Relaxed surfaces of Ba2Ge2NB (Imm2)

Miller indices refer to the conventional cell with roughly a = 5.0 Å, b = 56.1 Å, c = 4.3 Å. A slab's termination, or an adsorbate's site, needn't be the most stable one. Unless it was free, the lattice is the bulk crystal's, which may come from another functional.

A (010) slab (4 B, 8 Ba, 8 Ge and 4 N atoms), relaxed in r2SCAN with the first 11 atoms held:
24
Lattice="4.3297 0 0 0 5.0063 0 0 0 40.6609" pbc="T T F"
Ba 4.327 2.503 13.979
Ge 2.162 0 14.872
Ge 4.327 0 16.406
Ba 2.162 2.503 17.297
Ba 4.327 0 20.047
Ge 2.162 2.503 20.937
Ge 4.327 2.503 22.471
Ba 2.162 0 23.365
Ba 4.329 2.503 26.115
Ge 2.163 0 27.014
Ge 4.327 0 28.551
Ba 4.328 0 7.917
Ge 2.163 2.503 8.808
Ge 4.328 2.503 10.335
Ba 2.163 0 11.234
Ba 2.159 2.503 29.431
B 0.563 0 32.739
N 1.287 1.253 32.742
B 0.564 2.503 32.745
N 3.449 2.503 32.737
N 1.287 3.754 32.742
N 3.451 0 32.797
B 2.731 1.247 32.766
B 2.731 3.759 32.766
